Relaxed structures: I4/mmm CaO2(001) on P42/mnm GeO2(100)

6 cells of CaO2(001) on 5 of GeO2(100), with [110] along [010]; the film is strained by +3.5% and −5.0% in the plane and +1.3% along its normal. The learned potential PET-MAD placed the film on the substrate, for up to three pairs of terminations. DFT then relaxed up to 6 Å on each side of the interface, with the rest of the substrate held and the rest of the film rigid, and the same atoms of each slab alone.

The interface (36 Ca, 40 Ge and 152 O atoms), relaxed in r2SCAN+rVV10:
228
Lattice="0 4.3996 0 -14.3764 0 0 0 0 51.2" pbc="T T F"
O -11.502 1.603 6.564
O -8.627 1.603 6.564
O -5.751 1.603 6.564
O -2.876 1.603 6.564
O -0.001 1.603 6.564
Ge -12.939 2.125 7.536
Ge -10.064 2.125 7.536
Ge -7.189 2.125 7.536
Ge -4.314 2.125 7.536
Ge -1.438 2.125 7.536
O -11.501 3.203 8.307
O -8.626 3.203 8.307
O -5.75 3.203 8.307
O -2.875 3.203 8.307
O 0 3.203 8.307
O -12.939 0.923 8.921
O -10.064 0.923 8.921
O -7.188 0.923 8.921
O -4.313 0.923 8.921
O -1.438 0.923 8.921
Ge -11.501 0.002 9.735
Ge -8.626 0.002 9.735
Ge -5.75 0.002 9.735
Ge -2.875 0.002 9.735
Ge 0 0.002 9.735
O -12.938 3.545 10.579
O -10.063 3.545 10.579
O -7.188 3.545 10.579
O -4.312 3.545 10.579
O -1.437 3.545 10.579
O -11.501 1.345 11.087
O -8.626 1.345 11.087
O -5.751 1.345 11.087
O -2.875 1.345 11.087
O 0 1.345 11.087
Ge -12.939 2.2 11.938
Ge -10.063 2.2 11.938
Ge -7.188 2.2 11.938
Ge -4.313 2.2 11.938
Ge -1.438 2.2 11.938
O -11.501 3.055 12.793
O -8.626 3.055 12.793
O -5.75 3.055 12.793
O -2.875 3.055 12.793
O 0 3.055 12.793
O -12.939 0.856 13.282
O -10.063 0.856 13.282
O -7.188 0.856 13.282
O -4.313 0.856 13.282
O -1.438 0.856 13.282
Ge -11.501 0 14.138
Ge -8.626 0 14.138
Ge -5.75 0 14.138
Ge -2.875 0 14.138
Ge 0 0 14.138
O -12.939 3.544 14.993
O -10.063 3.544 14.993
O -7.188 3.544 14.993
O -4.313 3.544 14.993
O -1.438 3.544 14.993
O -11.501 1.344 15.482
O -8.626 1.344 15.482
O -5.75 1.344 15.482
O -2.875 1.344 15.482
O 0 1.344 15.482
Ge -12.939 2.2 16.337
Ge -10.063 2.2 16.337
Ge -7.188 2.2 16.337
Ge -4.313 2.2 16.337
Ge -1.438 2.2 16.337
O -11.501 3.055 17.193
O -8.626 3.055 17.193
O -5.75 3.055 17.193
O -2.875 3.055 17.193
O 0 3.055 17.193
O -12.939 0.856 17.681
O -10.063 0.856 17.681
O -7.188 0.856 17.681
O -4.313 0.856 17.681
O -1.438 0.856 17.681
Ge -11.501 0 18.537
Ge -8.626 0 18.537
Ge -5.75 0 18.537
Ge -2.875 0 18.537
Ge 0 0 18.537
O -12.941 3.542 19.387
O -10.063 3.539 19.385
O -7.187 3.541 19.389
O -4.314 3.539 19.382
O -1.437 3.54 19.383
O -11.504 1.334 19.901
O -8.62 1.339 19.9
O -5.752 1.342 19.901
O -2.872 1.338 19.904
O -0.002 1.343 19.903
Ge -12.94 2.202 20.74
Ge -10.062 2.204 20.734
Ge -7.187 2.198 20.744
Ge -4.311 2.212 20.74
Ge -1.439 2.211 20.743
O -11.503 3.124 21.541
O -2.873 3.14 21.547
O -14.374 3.126 21.558
O -8.622 3.122 21.553
O -5.755 3.127 21.551
O -12.946 1 22.182
O -10.062 1.012 22.162
O -7.194 0.994 22.189
O -4.323 1.018 22.172
O -1.429 1.008 22.181
Ge -11.503 4.346 22.909
Ge -8.631 4.323 22.935
Ge -5.752 4.314 22.947
Ge -2.879 4.376 22.919
Ge -0.002 4.305 22.958
O -12.921 3.744 23.887
O -4.297 3.747 23.861
O -10.081 3.773 23.868
O -7.196 3.755 23.913
O -1.46 3.761 23.892
O -3.126 1.384 25.625
O -12.482 1.396 25.888
O -7.657 1.407 26.007
Ca -2.71 3.578 26.18
Ca -12.257 3.596 26.404
O -9.892 3.608 26.431
O -0.335 3.6 26.372
Ca -7.456 3.603 26.53
O -5.149 3.595 26.466
O -2.467 1.381 26.982
Ca -4.886 1.396 27.249
Ca -0.106 1.4 27.243
O -12.05 1.403 27.331
Ca -9.69 1.406 27.287
O -7.252 1.403 27.464
O -14.159 3.601 27.765
O -9.39 3.604 27.838
O -4.464 3.596 27.794
O -9.953 1.412 29.637
O -5.12 1.41 29.621
O -0.36 1.411 29.623
O -12.257 3.612 29.612
O -7.442 3.612 29.608
O -2.633 3.612 29.607
Ca -9.754 3.611 30.223
Ca -4.947 3.61 30.199
Ca -0.175 3.611 30.185
Ca -12.13 1.412 30.495
Ca -7.33 1.411 30.462
Ca -2.533 1.411 30.547
O -9.601 1.411 31.086
O -4.809 1.411 31.086
O -0.017 1.411 31.086
O -11.997 3.611 31.086
O -7.205 3.611 31.086
O -2.413 3.611 31.086
O -11.996 1.411 32.938
O -7.204 1.411 32.938
O -2.412 1.411 32.938
O -9.6 3.611 32.938
O -4.808 3.611 32.938
O -0.016 3.611 32.938
Ca -9.6 1.412 33.693
Ca -4.808 1.412 33.693
Ca -0.016 1.412 33.693
Ca -11.996 3.611 33.693
Ca -7.204 3.611 33.693
Ca -2.412 3.611 33.693
O -11.997 1.411 34.448
O -7.205 1.411 34.448
O -2.413 1.411 34.448
O -9.601 3.611 34.448
O -4.809 3.611 34.448
O -0.017 3.611 34.448
O -9.6 1.411 36.299
O -4.808 1.411 36.299
O -0.016 1.411 36.299
O -11.996 3.611 36.299
O -7.204 3.611 36.299
O -2.412 3.611 36.299
Ca -11.996 1.412 37.054
Ca -7.204 1.412 37.054
Ca -2.412 1.412 37.054
Ca -9.6 3.611 37.054
Ca -4.808 3.611 37.054
Ca -0.016 3.611 37.054
O -9.601 1.411 37.809
O -4.809 1.411 37.809
O -0.017 1.411 37.809
O -11.997 3.611 37.809
O -7.205 3.611 37.809
O -2.413 3.611 37.809
O -11.996 1.411 39.661
O -7.204 1.411 39.661
O -2.412 1.411 39.661
O -9.6 3.611 39.661
O -4.808 3.611 39.661
O -0.016 3.611 39.661
Ca -9.737 1.411 40.37
Ca -4.945 1.411 40.37
Ca -0.153 1.411 40.37
Ca -12.133 3.611 40.37
Ca -7.341 3.611 40.37
Ca -2.549 3.611 40.37
O -12.313 1.411 41.129
O -7.521 1.411 41.129
O -2.729 1.411 41.129
O -9.917 3.611 41.129
O -5.125 3.611 41.129
O -0.333 3.611 41.129
O -9.683 1.407 43
O -4.891 1.407 43
O -0.099 1.407 43
O -12.079 3.607 43
O -7.287 3.607 43
O -2.495 3.607 43
Ca -12.103 1.407 43.693
Ca -7.311 1.407 43.693
Ca -2.518 1.407 43.693
Ca -9.707 3.607 43.693
Ca -4.914 3.607 43.693
Ca -0.122 3.607 43.693
O -9.746 1.406 44.511
O -4.954 1.406 44.511
O -0.162 1.406 44.511
O -12.142 3.606 44.511
O -7.35 3.606 44.511
O -2.558 3.606 44.511

The strained slab of I4/mmm CaO2(001) alone (36 Ca and 72 O atoms), relaxed in r2SCAN+rVV10:
108
Lattice="0 4.3996 0 -14.3764 0 0 0 0 32" pbc="T T F"
O -12.225 1.441 6.922
O -7.422 1.441 6.921
O -2.65 1.441 6.923
O -9.819 3.641 6.921
O -5.035 3.641 6.921
O -0.253 3.641 6.926
Ca -9.674 1.441 7.733
Ca -4.895 1.441 7.73
Ca -0.094 1.441 7.734
Ca -12.07 3.641 7.729
Ca -7.285 3.641 7.731
Ca -2.499 3.641 7.726
O -11.98 1.441 8.408
O -7.205 1.441 8.41
O -2.4 1.441 8.408
O -14.372 3.641 8.409
O -9.592 3.641 8.409
O -4.807 3.641 8.409
O -9.949 1.441 10.254
O -5.156 1.441 10.253
O -0.363 1.441 10.253
O -12.345 3.641 10.253
O -7.554 3.641 10.254
O -2.761 3.641 10.253
Ca -12.17 1.441 10.975
Ca -7.377 1.441 10.978
Ca -2.586 1.441 10.972
Ca -9.774 3.641 10.979
Ca -4.98 3.641 10.983
Ca -0.189 3.641 10.978
O -9.601 1.441 11.707
O -4.809 1.441 11.707
O -0.017 1.441 11.707
O -11.997 3.641 11.707
O -7.205 3.641 11.707
O -2.413 3.641 11.707
O -11.995 1.441 13.559
O -7.203 1.441 13.559
O -2.411 1.441 13.559
O -9.599 3.64 13.559
O -4.807 3.64 13.559
O -0.015 3.64 13.559
Ca -9.599 1.442 14.314
Ca -4.807 1.442 14.314
Ca -0.015 1.442 14.314
Ca -11.995 3.641 14.314
Ca -7.203 3.641 14.314
Ca -2.411 3.641 14.314
O -11.997 1.441 15.069
O -7.205 1.441 15.069
O -2.413 1.441 15.069
O -9.601 3.641 15.069
O -4.809 3.641 15.069
O -0.017 3.641 15.069
O -9.599 1.441 16.92
O -4.807 1.441 16.92
O -0.015 1.441 16.92
O -11.995 3.64 16.92
O -7.203 3.64 16.92
O -2.411 3.64 16.92
Ca -11.995 1.442 17.675
Ca -7.203 1.442 17.675
Ca -2.411 1.442 17.675
Ca -9.599 3.641 17.675
Ca -4.807 3.641 17.675
Ca -0.015 3.641 17.675
O -9.601 1.441 18.43
O -4.809 1.441 18.43
O -0.017 1.441 18.43
O -11.997 3.641 18.43
O -7.205 3.641 18.43
O -2.413 3.641 18.43
O -11.995 1.441 20.282
O -7.203 1.441 20.282
O -2.411 1.441 20.282
O -9.599 3.64 20.282
O -4.807 3.64 20.282
O -0.015 3.64 20.282
Ca -9.737 1.441 20.991
Ca -4.945 1.441 20.991
Ca -0.153 1.441 20.991
Ca -12.133 3.641 20.991
Ca -7.341 3.641 20.991
Ca -2.549 3.641 20.991
O -12.313 1.441 21.75
O -7.521 1.441 21.75
O -2.729 1.441 21.75
O -9.917 3.641 21.75
O -5.125 3.641 21.75
O -0.333 3.641 21.75
O -9.682 1.437 23.621
O -4.89 1.437 23.621
O -0.098 1.437 23.621
O -12.079 3.637 23.621
O -7.286 3.637 23.621
O -2.494 3.637 23.621
Ca -12.102 1.437 24.314
Ca -7.31 1.437 24.314
Ca -2.518 1.437 24.314
Ca -9.706 3.637 24.314
Ca -4.914 3.637 24.314
Ca -0.122 3.637 24.314
O -9.745 1.436 25.132
O -4.953 1.436 25.132
O -0.161 1.436 25.132
O -12.141 3.635 25.132
O -7.349 3.635 25.132
O -2.557 3.635 25.132
